Relaxed point defects in ZnTe2La2O2 (P42/nmc)

Each is one defect in a periodic cell, named by the atoms that it adds and removes. Nearby atoms may have rearranged, and its site needn't be the most stable one. Unless it was free, the lattice is the bulk crystal's, which may come from another functional.

One Zn vacancy (La32O32Te32Zn15), relaxed in r2SCAN:
111
Lattice="8.3621 8.3621 0 -8.3621 8.3621 0 0 0 18.9843" pbc="T T T"
Zn 0 4.101 0.039
Zn -4.181 4.181 0
Zn 4.181 4.181 0
Zn 0 8.362 0
Zn 0 12.623 0.039
Te -4.183 6.274 1.618
Te 0 6.274 1.608
Te 4.183 6.274 1.618
Te -4.183 10.45 1.618
Te 0 10.451 1.608
Te 4.183 10.45 1.618
Te 0 2.11 1.686
Te 0 14.614 1.686
La -6.294 8.362 3.529
La 6.294 8.362 3.529
La -2.067 4.17 3.564
La 2.067 4.17 3.564
La -2.087 8.362 3.562
La 2.087 8.362 3.562
La -2.067 12.554 3.564
La 2.067 12.554 3.564
O 0 0 4.714
O -4.181 4.181 4.712
O 4.181 4.181 4.712
O -4.184 8.362 4.696
O 0 8.362 4.72
O 4.184 8.362 4.696
O 0 4.2 4.763
O -6.271 6.275 4.769
O -2.086 6.279 4.76
O 2.086 6.279 4.76
O 6.271 6.275 4.769
O -6.271 10.449 4.769
O -2.086 10.445 4.76
O 2.086 10.445 4.76
O 6.271 10.449 4.769
O 0 12.525 4.763
La 0 2.087 5.911
La -4.182 6.272 5.897
La 0 6.278 5.927
La 4.182 6.272 5.897
La 0 10.446 5.927
La -4.182 10.452 5.897
La 4.182 10.452 5.897
La 0 14.637 5.911
Te -2.094 4.18 7.86
Te 2.094 4.18 7.86
Te -6.27 8.362 7.861
Te -2.097 8.362 7.866
Te 2.097 8.362 7.866
Te 6.27 8.362 7.861
Te -2.094 12.544 7.86
Te 2.094 12.544 7.86
Zn -2.091 2.091 9.492
Zn 2.091 2.091 9.492
Zn -6.271 6.271 9.492
Zn -2.097 6.265 9.492
Zn 2.097 6.265 9.492
Zn 6.271 6.271 9.492
Zn -2.097 10.459 9.492
Zn 2.097 10.459 9.492
Te 0 2.092 11.123
Te -4.182 6.268 11.125
Te 0 6.265 11.119
Te 4.182 6.268 11.125
Te -4.182 10.456 11.125
Te 0 10.459 11.119
Te 4.182 10.456 11.125
Te 0 14.632 11.123
La -2.09 4.18 13.087
La 2.09 4.18 13.087
La -6.275 8.362 13.073
La -2.084 8.362 13.057
La 2.084 8.362 13.057
La 6.275 8.362 13.073
La -2.09 12.544 13.087
La 2.09 12.544 13.087
O -2.087 2.091 14.216
O 2.087 2.091 14.216
O -2.083 6.276 14.225
O 2.083 6.276 14.225
O -4.162 8.362 14.221
O 4.162 8.362 14.221
O -2.083 10.448 14.225
O 2.083 10.448 14.225
O -2.087 14.633 14.216
O 2.087 14.633 14.216
O 0 0 14.271
O -4.181 4.181 14.273
O 0 4.178 14.288
O 4.181 4.181 14.273
O 0 8.362 14.264
O 0 12.546 14.288
La -4.192 6.295 15.42
La 0 6.275 15.422
La 4.192 6.295 15.42
La -4.192 10.429 15.42
La 0 10.449 15.422
La 4.192 10.429 15.42
La 0 2.068 15.456
La 0 14.656 15.456
Te -6.252 8.362 17.298
Te 6.252 8.362 17.298
Te -2.088 4.179 17.367
Te 2.088 4.179 17.367
Te -2.089 8.362 17.377
Te 2.089 8.362 17.377
Te -2.088 12.545 17.367
Te 2.088 12.545 17.367
Zn -4.261 8.362 18.946
Zn 4.261 8.362 18.946
